Relaxed crystal structures

PtAgC (P-3m1), relaxed in r2SCAN:
{"group": "P-3m1", "cell": {"a": 2.693, "c": 12.195}, "sites": [["Pt", "2d", "1/3", "2/3", 0.191], ["Ag", "2d", "1/3", "2/3", 0.6033], ["C", "2d", "1/3", "2/3", 0.0156]]}

PtAgC (P-3), relaxed in r2SCAN:
{"group": "P-3", "cell": {"a": 4.867, "c": 49.661}, "sites": [["Pt", "6g", 0.3333, 0, 0.0234], ["Ag", "2c", 0, 0, 0.0707], ["Ag", "2d", "1/3", "2/3", 0.0707], ["Ag", "2d", "1/3", "2/3", 0.9293], ["Pt", "6g", 0.6667, 0, 0.1184], ["Ag", "6g", 0.3333, 0, 0.1659], ["Pt", "2c", 0, 0, 0.2134], ["Pt", "2d", "1/3", "2/3", 0.2134], ["Pt", "2d", "1/3", "2/3", 0.7866], ["Ag", "6g", 0.6667, 0, 0.2609], ["Pt", "6g", 0.3332, -0.0001, 0.3085], ["Ag", "2c", 0, 0, 0.3563], ["Ag", "2d", "1/3", "2/3", 0.3563], ["Ag", "2d", "1/3", "2/3", 0.6439], ["C", "2c", 0, 0, 0.4287], ["C", "6g", 0.5, 0, 0.4287], ["C", "2d", "1/3", "2/3", 0.4287], ["C", "6g", 0.3334, 0.1667, 0.4287], ["C", "2d", "1/3", "2/3", 0.5], ["C", "6g", 0.1667, 0.3333, 0.5]]}

PtAgC (P-3m1), relaxed in r2SCAN:
{"group": "P-3m1", "cell": {"a": 2.998, "c": 10.588}, "sites": [["C", "2c", 0, 0, 0.0675], ["Pt", "2d", "1/3", "2/3", 0.1675], ["Ag", "2d", "1/3", "2/3", 0.6109]]}

PtAgC (P3m1), relaxed in r2SCAN:
{"group": "P3m1", "cell": {"a": 3.227, "c": 5.072}, "sites": [["Pt", "1b", "1/3", "2/3", 0], ["C", "1a", 0, 0, 0.1349], ["Ag", "1a", 0, 0, 0.5628]]}

PtAgC (P-3), relaxed in r2SCAN:
{"group": "P-3", "cell": {"a": 4.909, "c": 44.154}, "sites": [["Ag", "6g", 0.3334, 0, 0.0269], ["Pt", "2c", 0, 0, 0.0801], ["Pt", "2d", "1/3", "2/3", 0.0802], ["Pt", "2d", "1/3", "2/3", 0.9199], ["Ag", "6g", 0.6667, 0.0001, 0.1332], ["Pt", "6g", 0.3335, 0.0001, 0.1863], ["Ag", "2c", 0, 0, 0.2392], ["Ag", "2d", "1/3", "2/3", 0.2394], ["Ag", "2d", "1/3", "2/3", 0.7607], ["Pt", "6g", 0.6674, 0.0007, 0.2924], ["Ag", "6g", 0.3306, -0.0057, 0.3453], ["Pt", "2c", 0, 0, 0.3979], ["Pt", "2d", "1/3", "2/3", 0.4084], ["Pt", "2d", "1/3", "2/3", 0.6043], ["C", "2c", 0, 0, 0.4458], ["C", "6g", 0.496, -0.008, 0.448], ["C", "2d", "1/3", "2/3", 0.4614], ["C", "6g", 0.3303, 0.1651, 0.457], ["C", "2d", "1/3", "2/3", 0.496], ["C", "6g", 0.3311, 0.1655, 0.4939]]}

PtAgC (P3), relaxed in r2SCAN:
{"group": "P3", "cell": {"a": 4.862, "c": 49.602}, "sites": [["Pt", "3d", 0.3333, 0, 0.0238], ["Ag", "1a", 0, 0, 0.0714], ["Ag", "1b", "1/3", "2/3", 0.0714], ["Ag", "1c", "2/3", "1/3", 0.0714], ["Pt", "3d", 0.6667, 0, 0.1191], ["Ag", "3d", 0.3333, 0, 0.1667], ["Pt", "1a", 0, 0, 0.2144], ["Pt", "1b", "1/3", "2/3", 0.2144], ["Pt", "1c", "2/3", "1/3", 0.2144], ["Ag", "3d", 0.6667, 0, 0.2619], ["Pt", "3d", 0.3332, -0.0001, 0.3096], ["Ag", "1a", 0, 0, 0.3574], ["Ag", "1b", "1/3", "2/3", 0.3574], ["Ag", "1c", "2/3", "1/3", 0.3573], ["C", "1a", 0, 0, 0.4294], ["C", "3d", 0.5, 0, 0.4295], ["C", "1b", "1/3", "2/3", 0.4294], ["C", "3d", 0.3334, 0.1667, 0.4295], ["C", "1b", "1/3", "2/3", 0.5007], ["C", "3d", 0.3333, 0.1667, 0.5007], ["C", "1c", "2/3", "1/3", 0.5007], ["C", "3d", 0.1667, 0.3333, 0.5007], ["C", "1c", "2/3", "1/3", 0.5717], ["C", "3d", 0.1667, 0.3334, 0.5717], ["C", "1a", 0, 0, 0.5717], ["C", "3d", 0.5, 0, 0.5717], ["Pt", "1a", 0, 0, 0.643], ["Pt", "1b", "1/3", "2/3", 0.643], ["Pt", "1c", "2/3", "1/3", 0.643], ["Ag", "3d", 0.6668, 0.0001, 0.6903], ["Pt", "3d", 0.3333, 0, 0.7381], ["Ag", "1a", 0, 0, 0.7856], ["Ag", "1b", "1/3", "2/3", 0.7856], ["Ag", "1c", "2/3", "1/3", 0.7856], ["Pt", "3d", 0.6667, 0, 0.8333], ["Ag", "3d", 0.3333, 0, 0.8809], ["Pt", "1a", 0, 0, 0.9285], ["Pt", "1b", "1/3", "2/3", 0.9285], ["Pt", "1c", "2/3", "1/3", 0.9285], ["Ag", "3d", 0.6667, 0, 0.9762]]}

Pt3Ag3C4 (P-3), no spin, relaxed in r2SCAN:
{"group": "P-3", "cell": {"a": 4.927, "c": 46.004}, "sites": [["Ag", "6g", 0.3333, 0, 0.0258], ["Pt", "2c", 0, 0, 0.0767], ["Pt", "2d", "1/3", "2/3", 0.0767], ["Pt", "2d", "1/3", "2/3", 0.9233], ["Ag", "6g", 0.6668, 0, 0.1274], ["Pt", "6g", 0.3331, -0.0001, 0.1782], ["Ag", "2c", 0, 0, 0.2289], ["Ag", "2d", "1/3", "2/3", 0.229], ["Ag", "2d", "1/3", "2/3", 0.7712], ["Pt", "6g", 0.6674, 0.0011, 0.2797], ["Ag", "6g", 0.3349, -0.0034, 0.3302], ["Pt", "2c", 0, 0, 0.3792], ["Pt", "2d", "1/3", "2/3", 0.3892], ["Pt", "2d", "1/3", "2/3", 0.6198], ["C", "2d", "1/3", "2/3", 0.5739], ["C", "6g", 0.1698, 0.3394, 0.4276], ["C", "2d", "1/3", "2/3", 0.44], ["C", "6g", 0.3349, 0.1674, 0.4368], ["C", "2d", "1/3", "2/3", 0.4729], ["C", "6g", 0.3336, 0.1668, 0.4718], ["C", "2c", 0, 0, 0.4828], ["C", "6g", 0.5001, 0.0001, 0.4831]]}

PtAgC (C2/m), relaxed in r2SCAN:
{"group": "C2/m", "cell": {"a": 4.884, "b": 8.298, "c": 50.702, "beta": 90.28}, "sites": [["Pt", "4i", 0.0028, 0, 0.4293], ["Pt", "4i", 0.0079, 0, 0.1498], ["Pt", "4i", 0.3222, 0, 0.758], ["Pt", "4i", 0.3389, 0, 0.3357], ["Pt", "8j", 0.0027, 0.3333, 0.4293], ["Pt", "8j", 0.0064, 0.3356, 0.1456], ["Pt", "8j", 0.1609, 0.1667, 0.6643], ["Pt", "8j", 0.1744, 0.1662, 0.2421], ["Ag", "4i", 0.0072, 0, 0.289], ["Ag", "4i", 0.3291, 0, 0.6175], ["Ag", "4i", 0.3346, 0, 0.4763], ["Ag", "4i", 0.3451, 0, 0.1954], ["Ag", "8j", 0.0073, 0.3332, 0.2888], ["Ag", "8j", 0.1567, 0.1688, 0.8049], ["Ag", "8j", 0.1654, 0.1667, 0.5237], ["Ag", "8j", 0.1708, 0.1666, 0.3825], ["C", "4i", 0.0014, 0, 0.0281], ["C", "4i", 0.0028, 0, 0.0561], ["C", "4i", 0.0057, 0, 0.1114], ["C", "4i", 0.2454, 0, 0.9019], ["C", "4i", 0.2472, 0, 0.93], ["C", "4i", 0.249, 0, 0.986], ["C", "4i", 0.2504, 0, 0.014], ["C", "4i", 0.2542, 0, 0.07], ["C", "4i", 0.2552, 0, 0.0981], ["C", "4i", 0.4943, 0, 0.8867], ["C", "4i", 0.4972, 0, 0.9441], ["C", "4i", 0.4986, 0, 0.972]]}

PtAgC (P-1), relaxed in r2SCAN:
{"group": "P-1", "cell": {"a": 4.85, "b": 4.85, "c": 34.112, "alpha": 92.65, "beta": 90.75, "gamma": 119.99}, "sites": [["Pt", "2i", 0.0225, 0.2054, 0.0672], ["Pt", "2i", 0.0692, 0.6032, 0.2063], ["Pt", "2i", 0.115, 1.0047, 0.3437], ["Pt", "2i", 0.2183, 0.662, 0.6562], ["Pt", "2i", 0.2643, 0.0636, 0.7938], ["Pt", "2i", 0.3051, 0.4666, 0.9328], ["Pt", "2i", 0.3508, 0.8616, 0.0672], ["Pt", "2i", 0.4023, 0.2698, 0.2062], ["Ag", "2i", 0.0459, 0.9018, 0.1366], ["Ag", "2i", 0.0934, 0.3056, 0.2758], ["Ag", "2i", 0.2421, 0.3624, 0.7242], ["Ag", "2i", 0.2875, 0.7652, 0.8634], ["Ag", "2i", 0.3333, 0.1666, 0], ["Ag", "2i", 0.3794, 0.5683, 0.1366], ["Ag", "2i", 0.4258, 0.97, 0.2758], ["Ag", "2i", 0.4503, 0.6741, 0.3492], ["C", "2i", 0.0232, 0.2778, 0.5518], ["C", "2i", 0.0232, 0.7778, 0.5518], ["C", "2i", 0.1898, 0.1111, 0.5518], ["C", "2i", 0.1899, 0.6112, 0.5519], ["C", "2i", 0.3101, 0.3888, 0.4482], ["C", "2i", 0.3101, 0.8889, 0.4482], ["C", "2i", 0.4767, 0.2222, 0.4482], ["C", "2i", 0.4768, 0.7222, 0.4482]]}
